Relaxed structures: Pm-3m ScPt(110) on P42/mnm TiO2(110)

4 cells of ScPt(110) on 3 of TiO2(110), with [001] along [1-10]; the film is strained by −1.2% and −4.4% in the plane and +2.8% along its normal. The learned potential PET-MAD placed the film on the substrate, for up to three pairs of terminations. DFT then relaxed up to 6 Å on each side of the interface, with the rest of the substrate held and the rest of the film rigid, and the same atoms of each slab alone.

The interface (72 O, 20 Pt, 20 Sc and 36 Ti atoms), relaxed in r2SCAN+rVV10:
148
Lattice="0 6.4877 0 -8.8722 0 0 0 0 43.2" pbc="T T F"
O -8.862 6.484 6.627
O -5.905 6.484 6.627
O -2.947 6.484 6.627
Ti -7.375 0.003 7.689
Ti -4.418 0.003 7.689
Ti -1.461 0.003 7.689
O -7.389 2.026 7.755
O -4.431 2.026 7.755
O -1.474 2.026 7.755
O -7.388 4.46 7.761
O -4.43 4.46 7.761
O -1.473 4.46 7.761
Ti -8.869 3.245 8.083
Ti -5.911 3.245 8.083
Ti -2.954 3.245 8.083
O -5.915 0.003 9.166
O -2.957 0.003 9.166
O 0 0.003 9.166
O -5.915 3.242 9.88
O -2.957 3.242 9.88
O 0 3.242 9.88
Ti -8.861 6.487 11.018
Ti -5.903 6.487 11.018
Ti -2.946 6.487 11.018
O -7.394 1.298 11.127
O -4.436 1.298 11.127
O -1.479 1.298 11.127
O -7.394 5.187 11.126
O -4.437 5.187 11.126
O -1.48 5.187 11.126
Ti -7.394 3.243 11.238
Ti -4.437 3.243 11.238
Ti -1.479 3.243 11.238
O -5.915 3.244 12.414
O -2.957 3.244 12.414
O 0 3.244 12.414
O -5.915 0 13.118
O -2.957 0 13.118
O 0 0 13.118
Ti -7.394 0 14.388
Ti -4.436 0 14.388
Ti -1.479 0 14.388
O -7.394 1.974 14.388
O -4.436 1.974 14.388
O -1.479 1.974 14.388
Ti -5.915 3.244 14.388
Ti -2.957 3.244 14.388
Ti 0 3.244 14.388
O -7.394 4.514 14.388
O -4.436 4.514 14.388
O -1.479 4.514 14.388
O -5.915 0 15.658
O -2.957 0 15.658
O 0 0 15.658
O -5.915 3.244 16.362
O -2.957 3.244 16.362
O 0 3.244 16.362
Ti -5.915 0 17.632
Ti -2.957 0 17.632
Ti 0 0 17.632
O -7.394 1.27 17.632
O -4.436 1.27 17.632
O -1.479 1.27 17.632
Ti -7.394 3.244 17.632
Ti -4.436 3.244 17.632
Ti -1.479 3.244 17.632
O -7.394 5.218 17.632
O -4.436 5.218 17.632
O -1.479 5.218 17.632
O -5.915 3.244 18.901
O -2.957 3.244 18.901
O 0 3.244 18.901
O -5.915 0 19.605
O -2.957 0 19.605
O 0 0 19.605
Ti -7.394 0.001 20.712
Ti -8.871 3.245 20.836
Ti -5.916 3.244 20.836
Ti -2.957 3.242 20.813
O -7.393 1.963 20.902
O -4.443 1.97 20.896
O -1.472 1.97 20.895
O -7.393 4.525 20.901
O -4.443 4.518 20.894
O -1.471 4.518 20.893
Ti -4.355 6.486 20.929
Ti -1.56 6.487 20.93
O -5.9 6.487 22.183
O -2.957 6.487 22.212
O -0.014 6.487 22.183
O -2.956 3.251 22.828
O -8.862 3.247 22.892
O -5.926 3.247 22.892
Ti -8.814 0.005 23.97
Ti -5.972 0.005 23.97
Ti -7.395 3.248 24.102
Ti -4.396 3.249 24.089
Ti -1.52 3.249 24.091
O -7.393 1.297 24.247
O -7.393 5.2 24.257
O -4.532 1.267 24.566
O -1.381 1.267 24.567
O -4.532 5.226 24.568
O -1.381 5.225 24.569
Ti -2.957 0.002 24.729
O -2.959 3.239 25.315
O -5.853 3.247 25.511
O -0.059 3.247 25.51
Sc -5.15 1.649 26.707
Sc -0.761 1.649 26.708
Sc -5.175 4.855 26.707
Sc -0.737 4.856 26.708
Pt -7.392 0.019 27.286
Pt -2.956 6.485 27.267
Pt -2.953 3.272 27.51
Pt -7.397 3.237 27.602
Pt -5.148 0.011 29.406
Pt -0.774 0.008 29.409
Pt -5.173 3.252 29.366
Pt -0.747 3.256 29.376
Sc -7.399 1.601 29.525
Sc -2.961 1.639 29.517
Sc -7.396 4.904 29.512
Sc -2.964 4.87 29.53
Pt -7.406 0.01 31.838
Pt -2.97 0.01 31.838
Sc -5.188 1.632 31.838
Sc -0.752 1.632 31.838
Pt -7.406 3.254 31.838
Pt -2.97 3.254 31.838
Sc -5.188 4.876 31.838
Sc -0.752 4.876 31.838
Pt -5.193 0.01 34.225
Pt -0.757 0.01 34.225
Sc -7.409 1.632 34.172
Sc -2.973 1.632 34.172
Pt -5.193 3.254 34.225
Pt -0.757 3.254 34.225
Sc -7.409 4.876 34.172
Sc -2.973 4.876 34.172
Pt -7.415 0.011 36.309
Pt -2.979 0.011 36.309
Pt -7.415 3.255 36.309
Pt -2.979 3.255 36.309
Sc -5.194 1.634 36.642
Sc -0.758 1.634 36.642
Sc -5.194 4.878 36.642
Sc -0.758 4.878 36.642

The strained slab of Pm-3m ScPt(110) alone (20 Pt and 20 Sc atoms), relaxed in r2SCAN+rVV10:
40
Lattice="0 6.4877 0 -8.8722 0 0 0 0 23.04" pbc="T T F"
Sc -5.183 1.644 6.713
Sc -0.747 1.644 6.713
Sc -5.183 4.888 6.713
Sc -0.747 4.888 6.713
Pt -7.402 0.022 7.029
Pt -2.966 0.022 7.029
Pt -7.402 3.266 7.029
Pt -2.966 3.266 7.029
Pt -5.183 0.022 9.131
Pt -0.747 0.022 9.131
Pt -5.183 3.266 9.131
Pt -0.747 3.266 9.131
Sc -7.401 1.644 9.189
Sc -2.965 1.644 9.189
Sc -7.401 4.888 9.189
Sc -2.965 4.888 9.189
Pt -7.402 0.022 11.522
Pt -2.965 0.022 11.522
Sc -5.184 1.644 11.522
Sc -0.747 1.644 11.522
Pt -7.402 3.266 11.522
Pt -2.965 3.266 11.522
Sc -5.184 4.888 11.522
Sc -0.747 4.888 11.522
Pt -5.189 0.022 13.91
Pt -0.752 0.022 13.91
Sc -7.405 1.644 13.857
Sc -2.968 1.644 13.857
Pt -5.189 3.266 13.91
Pt -0.752 3.266 13.91
Sc -7.405 4.888 13.857
Sc -2.968 4.888 13.857
Pt -7.41 0.023 15.994
Pt -2.974 0.023 15.994
Pt -7.41 3.266 15.994
Pt -2.974 3.266 15.994
Sc -5.189 1.646 16.326
Sc -0.753 1.646 16.326
Sc -5.189 4.89 16.326
Sc -0.753 4.89 16.326
